Tetragonal Hf3Mo4 from first principles

This crystal was built from V3Mo4 (I4/mmm; itself a constructed crystal) by replacing V by Hf.

Method
Structure relaxed by r2SCAN in the program VASP. Relaxed separately: PBEsol (VASP) and the machine-learned potential PET-MAD-S 1.6.

Computing times, on virtual CPUs of a shared Intel Xeon server
Method | k-points | One run
r2SCAN (VASP) | 12×12×12 | 3.9 min on 8 CPUs
PBEsol (VASP) | 12×12×12 | 2.6 min on 4 CPUs
r2SCAN-L (VASP) | 12×12×12 | 2.2 min on 8 CPUs
LAK (VASP) | 12×12×12 | 3.5 min on 8 CPUs
PET-MAD-S 1.6 | n/a | under 1 s on 1 CPU
One run is the wall time to compute the 7-atom cell from scratch, at fixed geometry with those k-points, plus any analysis of its bands, orbitals and charges, which differs between methods.

The density of states is a broadened average over interpolated bands, and can be 20% or more from the value at the Fermi level itself.

Structure
data_Hf3Mo4
_symmetry_space_group_name_H-M 'I4/mmm'
_symmetry_Int_Tables_number 139
_cell_length_a 3.26
_cell_length_b 3.26
_cell_length_c 23.375
_cell_angle_alpha 90
_cell_angle_beta 90
_cell_angle_gamma 90
loop_
_atom_site_label
_atom_site_fract_x
_atom_site_fract_y
_atom_site_fract_z
Hf1 0 0 0
Hf2 0 0 0.1431
Mo1 0 0 0.2799
Mo2 0 0 0.4286

Properties
Formation energy (eV/atom): r2SCAN gives −0.024, PBEsol gives −0.045, PET-MAD-S 1.6 gives −0.055
Volume per atom (Å³): r2SCAN gives 17.74, PBEsol gives 17.29, PET-MAD-S 1.6 gives 17.87
Bulk modulus (GPa): PET-MAD-S 1.6 gives 148
Density of states at E_F (states/eV per atom): r2SCAN gives 1.26, PBEsol gives 1.26

It has no band gap in r2SCAN, and the states at the Fermi level are mainly Mo d and Hf d.

Stability
At 0 K, PET-MAD-S 1.6 finds no imaginary vibration in a supercell of 28 atoms.